Relaxed crystal structures

MgNi2Ge (Fm-3m), relaxed in r2SCAN:
{"group": "Fm-3m", "cell": {"a": 5.842}, "sites": [["Mg", "4a", 0, 0, 0], ["Ge", "4b", 0.5, 0.5, 0.5], ["Ni", "8c", 0.25, 0.25, 0.25]]}

MgNiBi2 (Cmcm), relaxed in r2SCAN:
{"group": "Cmcm", "cell": {"a": 3.918, "b": 11.726, "c": 8.149}, "sites": [["Mg", "4c", 0, 0.0997, 0.25], ["Ni", "4c", 0, 0.7579, 0.25], ["Bi", "8f", 0, 0.3609, 0.0448]]}

MgNiPb2 (Cmcm), relaxed in r2SCAN:
{"group": "Cmcm", "cell": {"a": 3.642, "b": 11.385, "c": 8.564}, "sites": [["Mg", "4c", 0, 0.0851, 0.25], ["Ni", "4c", 0, 0.758, 0.25], ["Pb", "8f", 0, 0.3619, 0.0527]]}

MgCrSi2 (P4/mmm), relaxed in r2SCAN:
{"group": "P4/mmm", "cell": {"a": 3.218, "c": 5.918}, "sites": [["Cr", "1a", 0, 0, 0], ["Mg", "1b", 0, 0, 0.5], ["Si", "2h", 0.5, 0.5, 0.2044]]}

MgWSi2 (P4/mmm), relaxed in r2SCAN:
{"group": "P4/mmm", "cell": {"a": 3.251, "c": 5.851}, "sites": [["W", "1a", 0, 0, 0], ["Mg", "1b", 0, 0, 0.5], ["Si", "2h", 0.5, 0.5, 0.2142]]}

MgRh2Tl (Fm-3m), relaxed in r2SCAN:
{"group": "Fm-3m", "cell": {"a": 6.367}, "sites": [["Mg", "4a", 0, 0, 0], ["Tl", "4b", 0.5, 0.5, 0.5], ["Rh", "8c", 0.25, 0.25, 0.25]]}

MgRh2Bi (Fm-3m), relaxed in r2SCAN:
{"group": "Fm-3m", "cell": {"a": 6.468}, "sites": [["Mg", "4a", 0, 0, 0], ["Bi", "4b", 0.5, 0.5, 0.5], ["Rh", "8c", 0.25, 0.25, 0.25]]}

MgRh2Tl (I4/mmm), relaxed in r2SCAN:
{"group": "I4/mmm", "cell": {"a": 4.491, "c": 12.805}, "sites": [["Mg", "4e", 0, 0, 0.1219], ["Tl", "4e", 0, 0, 0.3724], ["Rh", "4c", 0, 0.5, 0], ["Rh", "4d", 0, 0.5, 0.25]]}

MgRh2Tl (P4/mmm), relaxed in r2SCAN:
{"group": "P4/mmm", "cell": {"a": 3.207, "c": 6.288}, "sites": [["Mg", "1a", 0, 0, 0], ["Tl", "1b", 0, 0, 0.5], ["Rh", "2h", 0.5, 0.5, 0.2413]]}

MgRh2Tl (Cmmm), relaxed in r2SCAN:
{"group": "Cmmm", "cell": {"a": 12.716, "b": 6.309, "c": 3.227}, "sites": [["Mg", "4g", 0.1231, 0, 0], ["Tl", "4g", 0.3729, 0, 0], ["Rh", "4j", 0, 0.2442, 0.5], ["Rh", "4f", 0.25, 0.25, 0.5]]}
